Relaxed point defects in GdH2 (Fm-3m)

Each is one defect in a periodic cell, named by the atoms that it adds and removes. Nearby atoms may have rearranged, and its site needn't be the most stable one. Unless it was free, the lattice is the bulk crystal's, which may come from another functional.

One interstitial He atom (Gd6H12He), relaxed in r2SCAN with the lattice free:
19
Lattice="2.6587 -5.3147 -2.6525 5.3147 -2.6587 2.6525 -5.3345 -5.3345 0.0223" pbc="T T T"
H -1.299 -9.284 -1.372
H 1.394 -9.271 -1.399
H -1.281 -6.653 -1.355
H 4.011 -6.654 -1.361
H 1.398 -6.637 -1.386
H 1.356 -3.965 -1.363
Gd 0.051 -10.614 -0.152
Gd 0.049 -5.388 -0.051
Gd -2.542 -7.98 -0.024
He 0.048 -2.644 -0.048
Gd 2.684 -7.981 0.078
H 1.341 -9.324 1.325
H -1.277 -6.649 1.281
H 1.353 -6.632 1.298
H 4.058 -6.607 1.264
H 1.369 -3.952 1.267
H 4.041 -3.994 1.289
Gd 0.027 -7.892 2.629
Gd 2.618 -5.301 2.602

One interstitial C atom (CGd26H52), relaxed in r2SCAN with the lattice free:
79
Lattice="-5.3083 -7.9539 -2.6284 -2.6284 5.3083 -7.9539 7.9539 -2.6284 -5.3083" pbc="T T T"
H 1.224 -4.076 -14.697
Gd 0.19 -2.643 -13.261
C 2.66 -2.634 -13.254
Gd 2.653 -0.165 -13.262
H -1.276 -3.985 -11.958
H 1.364 -6.57 -11.903
H -3.976 -3.975 -11.924
H -1.299 -1.314 -11.926
H 1.334 1.322 -11.93
H 3.988 1.324 -11.934
H 1.221 -4.074 -11.815
H 1.218 -1.192 -11.819
H 4.095 -1.193 -11.812
Gd 2.652 -2.628 -10.785
Gd -0.025 -5.319 -10.57
Gd -2.612 -2.681 -10.636
Gd -0.023 0.04 -10.564
Gd 5.35 0.048 -10.58
Gd 2.661 2.658 -10.618
H -3.853 -1.449 -9.381
H -3.855 1.433 -9.385
H 1.322 -6.631 -9.266
H -6.622 -3.964 -9.267
H -3.968 -3.962 -9.271
H -1.328 -3.972 -9.258
H 3.98 -3.962 -9.296
H 1.309 -3.931 -9.318
H -1.336 -1.327 -9.274
H 1.314 -1.312 -9.276
H 3.984 -1.308 -9.298
H 1.342 1.335 -9.276
H 3.972 1.332 -9.288
H -1.298 3.982 -9.284
H -1.345 -6.64 -9.249
H -1.358 1.345 -9.242
Gd 2.614 -5.252 -7.983
Gd 5.296 -2.636 -7.962
Gd 2.663 0.002 -7.954
Gd 0.013 2.656 -7.954
Gd -0.012 -7.94 -7.937
Gd -2.658 -5.306 -7.949
Gd -0.002 -2.643 -7.947
Gd -5.288 -2.476 -7.938
Gd -2.825 0.002 -7.939
H 3.846 -6.507 -6.742
H 1.31 -9.289 -6.623
H -3.98 -6.613 -6.617
H -1.337 -6.629 -6.599
H 1.332 -6.618 -6.626
H -3.972 -3.984 -6.6
H -1.325 -3.985 -6.628
H 1.319 -3.964 -6.618
H 3.965 -3.965 -6.646
H -1.338 -1.331 -6.62
H 1.331 -1.32 -6.647
H 3.974 -1.336 -6.629
H 6.618 -1.307 -6.641
H -1.316 1.34 -6.623
H 1.313 1.323 -6.631
H -3.852 -1.441 -6.504
Gd -2.669 -7.951 -5.292
Gd -5.302 -5.313 -5.284
Gd -0.004 -5.306 -5.299
Gd -2.62 -2.696 -5.263
Gd 7.906 -2.671 -5.346
Gd 2.652 -2.643 -5.297
Gd 0.006 -0.009 -5.309
H -1.32 -6.637 -3.97
H -3.986 -3.986 -3.95
H 1.322 -3.977 -3.988
H -1.328 -1.318 -3.98
H 1.339 -1.309 -3.997
H 3.99 -1.318 -3.986
H -1.316 1.312 -3.977
H -3.99 -6.641 -3.948
H -1.315 -4.018 -3.928
Gd 0.019 -2.63 -2.676
Gd -2.658 -5.321 -2.462
H -1.37 -1.379 -1.343

One interstitial N atom (Gd26H52N), relaxed in r2SCAN with the lattice free:
79
Lattice="-5.2982 -7.9396 -2.6257 -2.6257 5.2982 -7.9396 7.9396 -2.6257 -5.2982" pbc="T T T"
H 1.222 -4.069 -14.668
Gd 0.191 -2.639 -13.236
N 2.653 -2.632 -13.231
Gd 2.649 -0.17 -13.238
H 1.366 -6.554 -11.896
H -3.97 -3.97 -11.901
H -1.269 -3.967 -11.943
H -1.29 -1.323 -11.913
H 1.339 1.308 -11.916
H 3.971 1.312 -11.922
H 1.219 -4.067 -11.796
H 1.217 -1.195 -11.799
H 4.085 -1.195 -11.794
Gd 2.647 -2.627 -10.769
Gd -0.021 -5.307 -10.556
Gd -2.612 -2.673 -10.612
Gd -0.021 0.034 -10.551
Gd 5.333 0.042 -10.565
Gd 2.655 2.656 -10.601
H -3.849 -1.444 -9.364
H -3.852 1.428 -9.367
H 1.321 -6.62 -9.252
H 1.318 -3.92 -9.309
H 3.962 -3.95 -9.287
H -1.342 -1.315 -9.251
H 1.322 -1.321 -9.275
H 3.968 -1.318 -9.291
H 1.337 1.331 -9.263
H 3.964 1.329 -9.272
H -1.298 3.972 -9.266
H -1.342 -6.627 -9.236
H -6.604 -3.95 -9.241
H -1.325 -3.965 -9.243
H -3.971 -3.946 -9.247
H -1.364 1.329 -9.22
Gd 2.613 -5.251 -7.966
Gd -0.009 -7.93 -7.923
Gd -2.654 -5.294 -7.933
Gd 0.002 -2.636 -7.934
Gd 5.283 -2.634 -7.943
Gd -5.281 -2.469 -7.926
Gd -2.824 0 -7.928
Gd 2.654 0 -7.943
Gd 0.011 2.645 -7.937
H 3.842 -6.499 -6.728
H 1.324 -9.262 -6.602
H -3.972 -6.604 -6.607
H -1.334 -6.619 -6.591
H 1.339 -6.616 -6.606
H -3.975 -3.962 -6.601
H -1.323 -3.975 -6.616
H 1.316 -3.962 -6.608
H 3.968 -3.975 -6.623
H -1.346 -1.321 -6.618
H 1.328 -1.318 -6.633
H 3.965 -1.332 -6.617
H 6.609 -1.307 -6.629
H -1.331 1.325 -6.622
H 1.312 1.32 -6.618
H -3.849 -1.438 -6.496
Gd -2.661 -7.936 -5.281
Gd -5.29 -5.303 -5.281
Gd -0.008 -5.301 -5.29
Gd -2.62 -2.686 -5.258
Gd 7.898 -2.665 -5.332
Gd 2.647 -2.642 -5.291
Gd 0.002 -0.007 -5.301
H 1.318 -3.972 -3.981
H -1.327 -1.317 -3.972
H 1.335 -1.309 -3.988
H 3.979 -1.317 -3.98
H -1.318 1.31 -3.969
H -3.975 -6.619 -3.933
H -1.329 -6.615 -3.949
H -3.969 -3.987 -3.937
H -1.325 -4.017 -3.915
Gd 0.014 -2.63 -2.668
Gd -2.654 -5.309 -2.455
H -1.373 -1.382 -1.328

One interstitial O atom (Gd26H52O, net moment 0.2 μB), relaxed in r2SCAN with the lattice free:
79
Lattice="-5.3024 -7.9456 -2.6315 -2.6248 5.2954 -7.9423 7.9375 -2.6252 -5.301" pbc="T T T"
H 1.274 -3.939 -14.538
Gd -0.02 -2.668 -13.254
Gd 2.62 -0.02 -13.261
H -3.927 -4.035 -11.956
H 3.993 1.293 -11.964
H 1.315 -6.609 -11.946
H -1.345 -3.982 -11.919
H 1.314 -3.998 -11.936
H -1.349 -1.361 -11.912
H 1.318 -1.352 -11.936
H 3.964 -1.331 -11.936
H 1.302 1.305 -11.921
Gd -0.021 -5.307 -10.608
Gd -2.705 -2.672 -10.595
Gd 2.636 -2.671 -10.612
Gd -0.003 -0.049 -10.604
Gd 5.283 -0.017 -10.591
Gd 2.668 2.621 -10.628
H -5.132 -2.514 -10.435
H -1.334 -6.642 -9.282
H 1.293 -6.637 -9.277
H -1.349 -4.002 -9.274
H 1.31 -3.994 -9.287
H 3.943 -3.997 -9.285
H -1.34 -1.359 -9.287
H 1.314 -1.359 -9.284
H 3.951 -1.338 -9.291
H -3.96 1.292 -9.271
H -1.323 1.255 -9.278
H 1.311 1.316 -9.31
H 3.963 1.303 -9.285
O -1.344 3.922 -9.31
H -6.657 -4.035 -9.221
H -3.934 -4.039 -9.231
H -3.91 -1.295 -9.205
Gd -0.024 -7.98 -7.956
Gd -2.666 -5.34 -7.953
Gd 2.634 -5.328 -7.965
Gd -5.298 -2.672 -8
Gd -0.013 -2.67 -7.962
Gd 5.255 -2.669 -7.969
Gd 2.626 -0.011 -7.962
Gd -0.015 2.66 -7.99
Gd -2.64 -0.039 -7.933
H 3.945 -3.996 -6.65
H 1.31 -1.351 -6.651
H 3.944 -1.344 -6.652
H 6.615 -1.344 -6.669
H 1.282 -9.28 -6.617
H -4.001 -6.657 -6.616
H 3.946 -6.653 -6.639
H -1.329 -6.647 -6.632
H 1.297 -6.639 -6.643
H -3.989 -3.995 -6.635
H -1.338 -4 -6.642
H 1.305 -4.001 -6.647
H -3.977 -1.364 -6.636
H -1.335 -1.37 -6.63
H -1.328 1.329 -6.648
H 1.321 1.289 -6.631
Gd -2.696 -8 -5.272
Gd -5.314 -5.305 -5.313
Gd -0.021 -5.319 -5.31
Gd -2.657 -2.688 -5.298
Gd 2.634 -2.671 -5.337
Gd -0.008 -0.023 -5.34
H -4.027 -6.602 -4.009
H -1.305 -6.611 -4.026
H -3.975 -4.02 -3.978
H -1.373 -4.045 -3.99
H 1.318 -3.991 -3.988
H 1.302 -1.355 -4.033
H 3.944 -1.355 -3.99
H -1.325 -1.341 -3.987
H -1.326 1.276 -3.973
Gd -0.014 -2.672 -2.663
Gd -2.664 -5.381 -2.65
H -1.384 -1.364 -1.337
Gd 0.017 -0.051 -0.048

One interstitial F atom (FGd26H52), relaxed in r2SCAN with the lattice free:
79
Lattice="-5.2989 -7.9395 -2.6231 -2.6236 5.2986 -7.9373 7.9446 -2.6258 -5.3004" pbc="T T T"
H 1.399 -3.97 -14.581
Gd 0.044 -2.681 -13.266
Gd 2.668 0.022 -13.307
H 1.368 -1.378 -11.992
F 4.032 -1.343 -11.954
H 1.331 1.345 -12.001
H 4.066 1.322 -11.991
H 1.391 -6.613 -11.924
H -3.911 -4.009 -11.931
H -1.28 -4.004 -11.946
H 1.374 -3.99 -11.933
H -1.248 -1.349 -11.93
Gd 0.052 -5.315 -10.608
Gd -2.584 -2.674 -10.617
Gd 2.666 -2.698 -10.587
Gd 0.116 -0.021 -10.627
Gd 5.383 0.026 -10.588
Gd 2.7 2.572 -10.633
H 2.548 0.123 -10.485
H -1.286 -6.641 -9.3
H 1.361 -6.643 -9.28
H -6.58 -3.995 -9.265
H -3.909 -3.993 -9.29
H -1.278 -4.009 -9.285
H 1.367 -3.998 -9.278
H 4.012 -3.986 -9.297
H -3.915 -1.359 -9.286
H -1.231 -1.355 -9.328
H 1.333 -1.402 -9.258
H 4.061 -1.37 -9.293
H -3.906 1.297 -9.282
H -1.256 1.29 -9.303
H 4.063 1.342 -9.26
H -1.267 3.941 -9.303
H 1.319 1.375 -9.249
Gd 0.03 -7.972 -7.972
Gd -2.611 -5.324 -7.965
Gd 2.696 -5.323 -7.971
Gd -5.236 -2.684 -7.954
Gd 0.04 -2.679 -7.965
Gd 5.342 -2.663 -7.974
Gd -2.543 -0.078 -8.018
Gd 2.687 -0.018 -8.037
Gd 0.053 2.636 -7.969
H 1.359 -6.647 -6.653
H 4 -3.969 -6.675
H 1.375 -1.329 -6.674
H 3.996 -1.335 -6.676
H 6.669 -1.336 -6.667
H -1.281 1.302 -6.655
H 1.38 1.29 -6.67
H 1.335 -9.305 -6.635
H 4.004 -6.655 -6.641
H -3.917 -6.645 -6.631
H -1.286 -6.649 -6.635
H -3.916 -4.008 -6.631
H -1.278 -4.01 -6.637
H 1.358 -4.005 -6.65
H -1.278 -1.357 -6.637
H -3.91 -1.339 -6.646
Gd -2.606 -7.977 -5.315
Gd -5.253 -5.32 -5.313
Gd 0.053 -5.329 -5.313
Gd -2.603 -2.685 -5.308
Gd 2.678 -2.664 -5.349
Gd 0.059 -0.021 -5.334
H -3.931 -6.652 -3.992
H -1.283 -6.65 -4.007
H -3.924 -4.015 -4
H -1.282 -4.012 -4.004
H 1.381 -3.998 -4.006
H 1.363 -1.355 -4.009
H 4.016 -1.358 -4.014
H -1.278 -1.339 -4.018
H -1.282 1.282 -4.003
Gd -2.601 -5.329 -2.679
Gd 0.039 -2.685 -2.692
H -1.283 -1.37 -1.35
Gd 0.04 -0.026 -0.041
